Relaxed structures: Pm-3m KMgF3(100) on P42/mnm GeO2(100)

5 cells of KMgF3(100) on 6 of GeO2(100), with [02-1] along [001]; the film is strained by −0.4% and −2.3% in the plane and +1.0% along its normal. The learned potential PET-MAD placed the film on the substrate, for up to three pairs of terminations. DFT then relaxed up to 6 Å on each side of the interface, with the rest of the substrate held and the rest of the film rigid, and the same atoms of each slab alone.

The interface (75 F, 48 Ge, 25 K, 25 Mg and 96 O atoms), relaxed in r2SCAN+rVV10:
269
Lattice="8.6258 0 0 0 8.7991 0 0 0 51.84" pbc="T T F"
O 2.874 1.603 6.795
O 5.75 1.603 6.795
O 8.625 1.603 6.795
O 2.874 6.002 6.795
O 5.75 6.002 6.795
O 8.625 6.002 6.795
Ge 1.437 2.125 7.768
Ge 4.312 2.125 7.768
Ge 7.187 2.125 7.768
Ge 1.437 6.524 7.768
Ge 4.312 6.524 7.768
Ge 7.187 6.524 7.768
O 0 3.203 8.538
O 2.876 3.203 8.538
O 5.751 3.203 8.538
O 0 7.603 8.538
O 2.876 7.603 8.538
O 5.751 7.603 8.538
O 1.438 0.923 9.152
O 4.313 0.923 9.152
O 7.188 0.923 9.152
O 1.438 5.323 9.152
O 4.313 5.323 9.152
O 7.188 5.323 9.152
Ge 0 0.002 9.966
Ge 2.875 0.002 9.966
Ge 5.751 0.002 9.966
Ge 0 4.402 9.966
Ge 2.875 4.402 9.966
Ge 5.751 4.402 9.966
O 1.438 3.545 10.81
O 4.313 3.545 10.81
O 7.189 3.545 10.81
O 1.438 7.944 10.81
O 4.313 7.944 10.81
O 7.189 7.944 10.81
O 0 1.345 11.318
O 2.875 1.345 11.318
O 5.751 1.345 11.318
O 0 5.744 11.318
O 2.875 5.744 11.318
O 5.751 5.744 11.318
Ge 1.438 2.2 12.169
Ge 4.313 2.2 12.169
Ge 7.188 2.2 12.169
Ge 1.438 6.599 12.169
Ge 4.313 6.599 12.169
Ge 7.188 6.599 12.169
O 0 3.055 13.025
O 2.875 3.055 13.025
O 5.751 3.055 13.025
O 0 7.455 13.025
O 2.875 7.455 13.025
O 5.751 7.455 13.025
O 1.438 0.856 13.513
O 4.313 0.856 13.513
O 7.188 0.856 13.513
O 1.438 5.255 13.513
O 4.313 5.255 13.513
O 7.188 5.255 13.513
Ge 0 0 14.369
Ge 2.875 0 14.369
Ge 5.751 0 14.369
Ge 0 4.4 14.369
Ge 2.875 4.4 14.369
Ge 5.751 4.4 14.369
O 1.438 3.544 15.224
O 4.313 3.544 15.224
O 7.188 3.544 15.224
O 1.438 7.943 15.224
O 4.313 7.943 15.224
O 7.188 7.943 15.224
O 0 1.344 15.713
O 2.875 1.344 15.713
O 5.751 1.344 15.713
O 0 5.744 15.713
O 2.875 5.744 15.713
O 5.751 5.744 15.713
Ge 1.438 2.2 16.569
Ge 4.313 2.2 16.569
Ge 7.188 2.2 16.569
Ge 1.438 6.599 16.569
Ge 4.313 6.599 16.569
Ge 7.188 6.599 16.569
O 0 3.055 17.424
O 2.875 3.055 17.424
O 5.751 3.055 17.424
O 0 7.455 17.424
O 2.875 7.455 17.424
O 5.751 7.455 17.424
O 1.438 0.856 17.913
O 4.313 0.856 17.913
O 7.188 0.856 17.913
O 1.438 5.255 17.913
O 4.313 5.255 17.913
O 7.188 5.255 17.913
Ge 0 0 18.768
Ge 2.875 0 18.768
Ge 5.751 0 18.768
Ge 0 4.4 18.768
Ge 2.875 4.4 18.768
Ge 5.751 4.4 18.768
O 1.439 3.543 19.617
O 4.308 3.542 19.616
O 7.188 3.54 19.612
O 1.435 7.933 19.61
O 4.316 7.937 19.614
O 7.191 7.94 19.614
O 2.878 1.344 20.127
O 5.746 1.341 20.13
O 8.622 1.343 20.121
O 0.002 5.742 20.125
O 2.878 5.736 20.127
O 5.753 5.747 20.119
Ge 1.437 2.203 20.965
Ge 4.309 2.207 20.973
Ge 7.184 2.2 20.965
Ge 1.44 6.595 20.97
Ge 4.317 6.595 20.967
Ge 7.192 6.604 20.963
O 2.874 3.131 21.79
O 5.748 3.121 21.785
O 8.617 3.12 21.778
O 0.006 7.524 21.781
O 2.879 7.519 21.766
O 5.755 7.517 21.778
O 1.438 1.001 22.386
O 4.309 0.999 22.406
O 7.189 0.995 22.392
O 1.44 5.398 22.409
O 4.314 5.395 22.4
O 7.189 5.395 22.378
Ge 2.862 4.308 23.196
Ge 5.744 4.336 23.16
Ge 8.614 4.315 23.157
Ge 0.013 8.725 23.165
Ge 2.89 8.71 23.154
Ge 5.756 8.708 23.165
O 1.409 3.771 24.138
O 4.316 3.784 24.138
O 7.174 3.82 24.141
O 4.323 8.13 24.103
O 1.458 8.202 24.13
O 7.2 8.2 24.139
F 4.344 0.815 26.83
F 2.636 4.346 26.843
F 6.072 6.04 26.82
K 1.754 1.677 26.92
F 7.823 2.481 26.853
K 5.221 3.415 26.896
K 0.037 5.159 26.929
K 3.486 6.974 26.889
F 0.873 7.804 26.886
K 6.945 8.671 26.951
Mg 4.348 0.785 28.831
Mg 7.803 2.529 28.841
Mg 2.63 4.308 28.835
F 6.941 4.292 28.843
Mg 6.072 6.052 28.828
F 5.208 7.817 28.839
F 0.041 0.775 28.89
F 6.074 1.656 28.867
F 3.485 2.545 28.851
F 0.902 3.42 28.851
F 4.353 5.18 28.861
F 1.763 6.059 28.876
F 7.795 6.928 28.875
Mg 0.899 7.814 28.855
F 2.626 8.702 28.853
F 4.349 0.777 30.848
F 6.072 6.055 30.849
K 1.765 1.66 30.863
F 7.801 2.544 30.853
K 5.212 3.418 30.859
F 2.626 4.295 30.852
K 0.036 5.175 30.863
K 3.49 6.938 30.86
F 0.903 7.815 30.859
K 6.935 8.695 30.864
F 0.037 0.777 32.855
Mg 4.35 0.777 32.855
F 6.075 1.657 32.855
F 3.487 2.537 32.855
Mg 7.8 2.537 32.855
F 0.9 3.417 32.855
Mg 2.625 4.297 32.855
F 6.938 4.297 32.855
F 4.35 5.177 32.855
F 1.762 6.057 32.855
Mg 6.075 6.057 32.855
F 7.8 6.937 32.855
Mg 0.9 7.817 32.855
F 5.213 7.817 32.855
F 2.625 8.697 32.855
F 4.35 0.777 34.85
K 1.762 1.657 34.85
F 7.8 2.537 34.85
K 5.213 3.417 34.85
F 2.625 4.297 34.85
K 0.037 5.177 34.85
F 6.075 6.057 34.85
K 3.487 6.937 34.85
F 0.9 7.817 34.85
K 6.938 8.697 34.85
F 0.037 0.777 36.845
Mg 4.35 0.777 36.845
F 6.075 1.657 36.845
F 3.487 2.537 36.845
Mg 7.8 2.537 36.845
F 0.9 3.417 36.845
Mg 2.625 4.297 36.845
F 6.938 4.297 36.845
F 4.35 5.177 36.845
F 1.762 6.057 36.845
Mg 6.075 6.057 36.845
F 7.8 6.937 36.845
Mg 0.9 7.817 36.845
F 5.213 7.817 36.845
F 2.625 8.697 36.845
F 4.35 0.777 38.84
K 1.762 1.657 38.84
F 7.8 2.537 38.84
K 5.213 3.417 38.84
F 2.625 4.297 38.84
K 0.037 5.177 38.84
F 6.075 6.057 38.84
K 3.487 6.937 38.84
F 0.9 7.817 38.84
K 6.938 8.697 38.84
F 0.034 0.776 40.843
Mg 4.351 0.778 40.835
F 6.074 1.658 40.843
F 3.485 2.536 40.843
Mg 7.801 2.538 40.835
F 0.899 3.417 40.843
Mg 2.626 4.298 40.835
F 6.935 4.296 40.843
F 4.349 5.177 40.843
F 1.76 6.056 40.843
Mg 6.076 6.057 40.835
F 7.799 6.937 40.843
Mg 0.901 7.817 40.835
F 5.21 7.815 40.843
F 2.624 8.697 40.843
F 4.349 0.777 42.829
F 7.8 2.537 42.829
F 2.624 4.297 42.829
F 6.074 6.057 42.829
F 0.899 7.816 42.829
K 1.761 1.656 42.88
K 5.212 3.416 42.88
K 0.036 5.176 42.88
K 3.486 6.936 42.88
K 6.937 8.695 42.88
Mg 4.347 0.778 44.78
Mg 7.797 2.538 44.78
Mg 2.622 4.297 44.78
Mg 6.072 6.057 44.78
Mg 0.897 7.817 44.78
F 0.03 0.775 44.874
F 6.072 1.658 44.915
F 3.481 2.535 44.874
F 0.897 3.418 44.915
F 6.931 4.295 44.874
F 4.347 5.178 44.915
F 1.756 6.055 44.874
F 7.798 6.938 44.915
F 5.206 7.815 44.874
F 2.622 8.697 44.915

The strained slab of Pm-3m KMgF3(100) alone (75 F, 25 K and 25 Mg atoms), relaxed in r2SCAN+rVV10:
125
Lattice="8.6258 0 0 0 8.7991 0 0 0 32" pbc="T T F"
F 4.353 0.778 6.97
K 1.765 1.66 7.033
F 7.803 2.541 6.97
K 5.219 3.419 7.031
F 2.627 4.298 6.969
K 0.042 5.176 7.033
F 6.078 6.059 6.97
K 3.491 6.942 7.03
F 0.902 7.819 6.97
K 6.944 8.698 7.032
F 0.04 0.779 8.977
Mg 4.353 0.779 8.957
F 6.078 1.659 8.979
F 3.49 2.539 8.978
Mg 7.803 2.539 8.958
F 0.903 3.419 8.98
Mg 2.628 4.299 8.957
F 6.941 4.299 8.978
F 4.353 5.179 8.979
F 1.765 6.059 8.977
Mg 6.078 6.059 8.957
F 7.803 6.939 8.979
Mg 0.903 7.819 8.957
F 5.215 7.818 8.978
F 2.628 8.699 8.98
F 4.353 0.78 10.97
K 1.767 1.659 10.979
F 7.803 2.539 10.97
K 5.216 3.419 10.979
F 2.628 4.299 10.97
K 0.041 5.179 10.978
F 6.078 6.059 10.97
K 3.492 6.938 10.978
F 0.903 7.819 10.97
K 6.941 8.698 10.978
F 0.04 0.779 12.972
Mg 4.353 0.779 12.972
F 6.078 1.659 12.972
F 3.491 2.539 12.972
Mg 7.803 2.539 12.972
F 0.903 3.419 12.972
Mg 2.628 4.299 12.972
F 6.941 4.299 12.972
F 4.353 5.179 12.972
F 1.766 6.059 12.972
Mg 6.078 6.059 12.972
F 7.803 6.939 12.972
Mg 0.903 7.819 12.972
F 5.216 7.819 12.972
F 2.628 8.699 12.972
F 4.353 0.779 14.967
K 1.766 1.659 14.967
F 7.803 2.539 14.967
K 5.216 3.419 14.967
F 2.628 4.299 14.967
K 0.04 5.179 14.967
F 6.078 6.059 14.967
K 3.491 6.939 14.967
F 0.903 7.819 14.967
K 6.941 8.699 14.967
F 0.04 0.779 16.962
Mg 4.353 0.779 16.962
F 6.078 1.659 16.962
F 3.491 2.539 16.962
Mg 7.803 2.539 16.962
F 0.903 3.419 16.962
Mg 2.628 4.299 16.962
F 6.941 4.299 16.962
F 4.353 5.179 16.962
F 1.766 6.059 16.962
Mg 6.078 6.059 16.962
F 7.803 6.939 16.962
Mg 0.903 7.819 16.962
F 5.216 7.819 16.962
F 2.628 8.699 16.962
F 4.353 0.779 18.957
K 1.766 1.659 18.957
F 7.803 2.539 18.957
K 5.216 3.419 18.957
F 2.628 4.299 18.957
K 0.04 5.179 18.957
F 6.078 6.059 18.957
K 3.491 6.939 18.957
F 0.903 7.819 18.957
K 6.941 8.699 18.957
F 0.037 0.778 20.959
Mg 4.354 0.78 20.951
F 6.077 1.66 20.959
F 3.488 2.538 20.959
Mg 7.804 2.54 20.951
F 0.902 3.42 20.959
Mg 2.629 4.3 20.951
F 6.938 4.298 20.959
F 4.352 5.179 20.959
F 1.763 6.058 20.959
Mg 6.079 6.059 20.951
F 7.802 6.939 20.959
Mg 0.904 7.819 20.951
F 5.213 7.817 20.959
F 2.627 8.699 20.959
F 4.352 0.779 22.946
F 7.803 2.539 22.946
F 2.627 4.299 22.946
F 6.077 6.059 22.946
F 0.902 7.818 22.946
K 1.764 1.658 22.997
K 5.215 3.418 22.997
K 0.039 5.178 22.997
K 3.49 6.938 22.997
K 6.94 8.697 22.997
Mg 4.35 0.78 24.897
Mg 7.801 2.539 24.897
Mg 2.625 4.299 24.897
Mg 6.075 6.059 24.897
Mg 0.9 7.819 24.897
F 0.034 0.777 24.991
F 6.075 1.66 25.031
F 3.484 2.537 24.991
F 0.9 3.42 25.031
F 6.934 4.297 24.991
F 4.35 5.18 25.031
F 1.759 6.057 24.991
F 7.801 6.939 25.031
F 5.209 7.817 24.991
F 2.625 8.699 25.031

The interface (75 F, 48 Ge, 25 K, 25 Mg and 96 O atoms), relaxed in r2SCAN+rVV10:
269
Lattice="8.6258 0 0 0 8.7991 0 0 0 51.2" pbc="T T F"
O 2.874 1.603 6.767
O 5.75 1.603 6.767
O 8.625 1.603 6.767
O 2.874 6.002 6.767
O 5.75 6.002 6.767
O 8.625 6.002 6.767
Ge 1.437 2.125 7.739
Ge 4.312 2.125 7.739
Ge 7.187 2.125 7.739
Ge 1.437 6.524 7.739
Ge 4.312 6.524 7.739
Ge 7.187 6.524 7.739
O 0 3.203 8.51
O 2.876 3.203 8.51
O 5.751 3.203 8.51
O 0 7.603 8.51
O 2.876 7.603 8.51
O 5.751 7.603 8.51
O 1.438 0.923 9.124
O 4.313 0.923 9.124
O 7.188 0.923 9.124
O 1.438 5.323 9.124
O 4.313 5.323 9.124
O 7.188 5.323 9.124
Ge 0 0.002 9.938
Ge 2.875 0.002 9.938
Ge 5.751 0.002 9.938
Ge 0 4.402 9.938
Ge 2.875 4.402 9.938
Ge 5.751 4.402 9.938
O 1.438 3.545 10.782
O 4.313 3.545 10.782
O 7.189 3.545 10.782
O 1.438 7.944 10.782
O 4.313 7.944 10.782
O 7.189 7.944 10.782
O 0 1.345 11.289
O 2.875 1.345 11.289
O 5.751 1.345 11.289
O 0 5.744 11.289
O 2.875 5.744 11.289
O 5.751 5.744 11.289
Ge 1.438 2.2 12.141
Ge 4.313 2.2 12.141
Ge 7.188 2.2 12.141
Ge 1.438 6.599 12.141
Ge 4.313 6.599 12.141
Ge 7.188 6.599 12.141
O 0 3.055 12.996
O 2.875 3.055 12.996
O 5.751 3.055 12.996
O 0 7.455 12.996
O 2.875 7.455 12.996
O 5.751 7.455 12.996
O 1.438 0.856 13.485
O 4.313 0.856 13.485
O 7.188 0.856 13.485
O 1.438 5.255 13.485
O 4.313 5.255 13.485
O 7.188 5.255 13.485
Ge 0 0 14.34
Ge 2.875 0 14.34
Ge 5.751 0 14.34
Ge 0 4.4 14.34
Ge 2.875 4.4 14.34
Ge 5.751 4.4 14.34
O 1.438 3.544 15.196
O 4.313 3.544 15.196
O 7.188 3.544 15.196
O 1.438 7.943 15.196
O 4.313 7.943 15.196
O 7.188 7.943 15.196
O 0 1.344 15.684
O 2.875 1.344 15.684
O 5.751 1.344 15.684
O 0 5.744 15.684
O 2.875 5.744 15.684
O 5.751 5.744 15.684
Ge 1.438 2.2 16.54
Ge 4.313 2.2 16.54
Ge 7.188 2.2 16.54
Ge 1.438 6.599 16.54
Ge 4.313 6.599 16.54
Ge 7.188 6.599 16.54
O 0 3.055 17.396
O 2.875 3.055 17.396
O 5.751 3.055 17.396
O 0 7.455 17.396
O 2.875 7.455 17.396
O 5.751 7.455 17.396
O 1.438 0.856 17.884
O 4.313 0.856 17.884
O 7.188 0.856 17.884
O 1.438 5.255 17.884
O 4.313 5.255 17.884
O 7.188 5.255 17.884
Ge 0 0 18.74
Ge 2.875 0 18.74
Ge 5.751 0 18.74
Ge 0 4.4 18.74
Ge 2.875 4.4 18.74
Ge 5.751 4.4 18.74
O 1.428 3.536 19.587
O 4.306 3.543 19.591
O 7.181 3.544 19.588
O 1.45 7.936 19.578
O 4.321 7.94 19.578
O 7.197 7.938 19.578
O 2.845 1.335 20.105
O 5.731 1.345 20.097
O 8.607 1.335 20.114
O 0.017 5.745 20.08
O 2.893 5.734 20.102
O 5.751 5.734 20.094
Ge 4.278 2.199 20.939
Ge 7.154 2.211 20.947
Ge 1.468 6.603 20.929
Ge 4.337 6.602 20.942
Ge 7.211 6.593 20.922
Ge 1.401 2.196 20.964
O 2.823 3.129 21.738
O 0.043 7.53 21.708
O 5.783 7.519 21.733
O 5.697 3.138 21.759
O 8.572 3.131 21.756
O 2.929 7.527 21.753
O 7.184 5.409 22.329
O 1.453 0.99 22.427
O 4.318 0.993 22.35
O 7.197 1.027 22.372
O 1.423 5.435 22.373
O 4.289 5.419 22.406
Ge 2.725 4.319 23.135
Ge 8.503 4.365 23.14
Ge 0.14 8.639 23.146
Ge 5.894 8.73 23.094
Ge 5.596 4.317 23.15
Ge 3.009 8.711 23.153
O 1.278 3.729 24.037
O 7.324 8.095 24.022
O 4.129 3.72 24.078
O 7.025 3.923 24.148
O 1.606 8.033 24.057
O 4.502 8.236 24.124
F 0 5.976 25.905
F 2.62 5.181 26.104
F 4.288 1.603 26.223
F 6.841 0.833 26.284
Mg 3.484 3.386 26.338
Mg 1.66 6.928 26.338
F 6.028 6.877 26.33
F 1.748 2.436 26.383
Mg 6.946 5.127 26.43
Mg 5.126 8.632 26.385
F 5.226 4.265 26.452
F 3.369 7.797 26.485
F 0.736 8.663 26.477
Mg 8.604 1.643 26.56
F 7.84 3.401 26.588
K 2.583 0.744 28.346
F 3.436 3.401 28.345
K 4.299 6.025 28.311
F 1.619 6.802 28.332
K 6.01 2.507 28.355
K 0.899 4.248 28.375
F 6.98 5.233 28.389
K 7.719 7.8 28.371
F 5.184 8.686 28.369
F 8.602 1.6 28.469
F 3.431 7.782 30.337
F 6.885 0.743 30.408
F 4.299 1.627 30.372
Mg 8.615 1.624 30.421
F 1.72 2.51 30.389
Mg 3.446 3.389 30.375
F 7.754 3.39 30.39
F 5.174 4.267 30.351
F 2.588 5.148 30.375
Mg 6.898 5.153 30.388
F 8.618 6.027 30.422
Mg 1.709 6.898 30.372
F 6.017 6.906 30.384
F 0.858 8.658 30.384
Mg 5.16 8.665 30.382
K 2.579 0.747 32.388
F 8.617 1.627 32.388
K 6.029 2.507 32.388
F 3.442 3.387 32.388
K 0.854 4.267 32.388
F 6.892 5.147 32.388
K 4.304 6.027 32.388
F 1.717 6.907 32.388
K 7.755 7.786 32.388
F 5.167 8.666 32.388
F 6.892 0.747 34.383
F 4.304 1.627 34.383
Mg 8.617 1.627 34.383
F 1.717 2.507 34.383
Mg 3.442 3.387 34.383
F 7.755 3.387 34.383
F 5.167 4.267 34.383
F 2.579 5.147 34.383
Mg 6.892 5.147 34.383
F 8.617 6.027 34.383
Mg 1.717 6.907 34.383
F 6.029 6.907 34.383
F 3.442 7.786 34.383
F 0.854 8.666 34.383
Mg 5.167 8.666 34.383
K 2.579 0.747 36.379
F 8.617 1.627 36.379
K 6.029 2.507 36.379
F 3.442 3.387 36.379
K 0.854 4.267 36.379
F 6.892 5.147 36.379
K 4.304 6.027 36.379
F 1.717 6.907 36.379
K 7.755 7.786 36.379
F 5.167 8.666 36.379
F 6.892 0.747 38.374
F 4.304 1.627 38.374
Mg 8.617 1.627 38.374
F 1.717 2.507 38.374
Mg 3.442 3.387 38.374
F 7.755 3.387 38.374
F 5.167 4.267 38.374
F 2.579 5.147 38.374
Mg 6.892 5.147 38.374
F 8.617 6.027 38.374
Mg 1.717 6.907 38.374
F 6.029 6.907 38.374
F 3.442 7.786 38.374
F 0.854 8.666 38.374
Mg 5.167 8.666 38.374
K 2.578 0.744 40.366
F 8.616 1.627 40.374
K 6.028 2.504 40.366
F 3.44 3.387 40.374
K 0.853 4.264 40.366
F 6.891 5.147 40.374
K 4.303 6.024 40.366
F 1.715 6.907 40.374
K 7.753 7.784 40.366
F 5.165 8.666 40.374
F 6.891 0.746 42.367
F 4.303 1.627 42.368
Mg 8.615 1.627 42.381
F 1.715 2.506 42.367
Mg 3.44 3.387 42.381
F 7.754 3.387 42.368
F 5.165 4.266 42.367
F 2.578 5.147 42.368
Mg 6.89 5.146 42.381
F 8.616 6.025 42.367
Mg 1.714 6.906 42.381
F 6.029 6.906 42.368
F 3.44 7.785 42.367
F 0.853 8.666 42.368
Mg 5.165 8.666 42.381
K 2.58 0.747 44.315
K 6.03 2.507 44.315
K 0.855 4.267 44.315
K 4.305 6.027 44.315
K 7.755 7.786 44.315
F 8.614 1.627 44.377
F 3.438 3.387 44.377
F 6.889 5.147 44.377
F 1.713 6.907 44.377
F 5.164 8.666 44.377

The strained slab of Pm-3m KMgF3(100) alone (75 F, 25 K and 25 Mg atoms), relaxed in r2SCAN+rVV10:
125
Lattice="8.6258 0 0 0 8.7991 0 0 0 32" pbc="T T F"
F 6.903 0.759 6.968
F 4.314 1.637 7.001
F 1.728 2.519 6.967
F 7.763 3.396 7.002
F 5.178 4.277 6.966
F 2.589 5.157 7.002
F 0.003 6.039 6.966
F 6.038 6.917 7
F 3.454 7.798 6.967
F 0.863 8.677 7
Mg 0.004 1.637 7.103
Mg 3.454 3.398 7.102
Mg 6.904 5.158 7.102
Mg 1.728 6.918 7.103
Mg 5.179 8.677 7.103
K 2.593 0.76 9
K 6.044 2.518 8.995
K 0.869 4.278 8.996
K 4.317 6.036 8.997
K 7.769 7.797 8.996
F 0.003 1.637 9.054
F 3.452 3.397 9.053
F 6.904 5.157 9.053
F 1.726 6.917 9.053
F 5.178 8.676 9.054
F 6.904 0.758 11.041
F 4.314 1.636 11.04
F 1.728 2.517 11.041
F 7.765 3.397 11.042
F 5.178 4.277 11.04
F 2.589 5.156 11.041
F 0.002 6.037 11.042
F 6.04 6.916 11.042
F 3.453 7.796 11.04
F 0.865 8.677 11.043
Mg 0.003 1.638 11.051
Mg 3.454 3.397 11.051
Mg 6.904 5.157 11.051
Mg 1.728 6.917 11.05
Mg 5.178 8.677 11.05
K 2.592 0.757 13.045
F 0.004 1.637 13.045
K 6.042 2.517 13.045
F 3.454 3.397 13.045
K 0.866 4.277 13.045
F 6.904 5.157 13.045
K 4.317 6.037 13.045
F 1.729 6.917 13.045
K 7.767 7.796 13.045
F 5.179 8.676 13.045
F 6.904 0.757 15.04
Mg 0.004 1.637 15.04
F 4.317 1.637 15.04
F 1.729 2.517 15.04
Mg 3.454 3.397 15.04
F 7.767 3.397 15.04
F 5.179 4.277 15.04
F 2.592 5.157 15.04
Mg 6.904 5.157 15.04
F 0.004 6.037 15.04
Mg 1.729 6.917 15.04
F 6.042 6.917 15.04
F 3.454 7.796 15.04
F 0.866 8.676 15.04
Mg 5.179 8.676 15.04
K 2.592 0.757 17.035
F 0.004 1.637 17.035
K 6.042 2.517 17.035
F 3.454 3.397 17.035
K 0.866 4.277 17.035
F 6.904 5.157 17.035
K 4.317 6.037 17.035
F 1.729 6.917 17.035
K 7.767 7.796 17.035
F 5.179 8.676 17.035
F 6.904 0.757 19.031
Mg 0.004 1.637 19.031
F 4.317 1.637 19.031
F 1.729 2.517 19.031
Mg 3.454 3.397 19.031
F 7.767 3.397 19.031
F 5.179 4.277 19.031
F 2.592 5.157 19.031
Mg 6.904 5.157 19.031
F 0.004 6.037 19.031
Mg 1.729 6.917 19.031
F 6.042 6.917 19.031
F 3.454 7.796 19.031
F 0.866 8.676 19.031
Mg 5.179 8.676 19.031
K 2.59 0.755 21.022
F 0.002 1.637 21.031
K 6.041 2.514 21.022
F 3.453 3.397 21.031
K 0.865 4.274 21.022
F 6.903 5.157 21.031
K 4.315 6.034 21.022
F 1.728 6.917 21.031
K 7.766 7.794 21.022
F 5.178 8.677 21.031
F 6.903 0.756 23.024
Mg 0.002 1.637 23.038
F 4.316 1.637 23.024
F 1.727 2.516 23.024
Mg 3.452 3.397 23.038
F 7.766 3.397 23.024
F 5.178 4.276 23.024
F 2.591 5.157 23.024
Mg 6.902 5.157 23.038
F 0.002 6.036 23.024
Mg 1.727 6.916 23.038
F 6.041 6.916 23.024
F 3.453 7.795 23.024
F 0.866 8.676 23.024
Mg 5.177 8.676 23.038
K 2.592 0.757 24.972
F 0 1.637 25.034
K 6.042 2.517 24.972
F 3.451 3.397 25.034
K 0.867 4.277 24.972
F 6.901 5.157 25.034
K 4.317 6.037 24.972
F 1.726 6.917 25.034
K 7.768 7.796 24.972
F 5.176 8.676 25.034
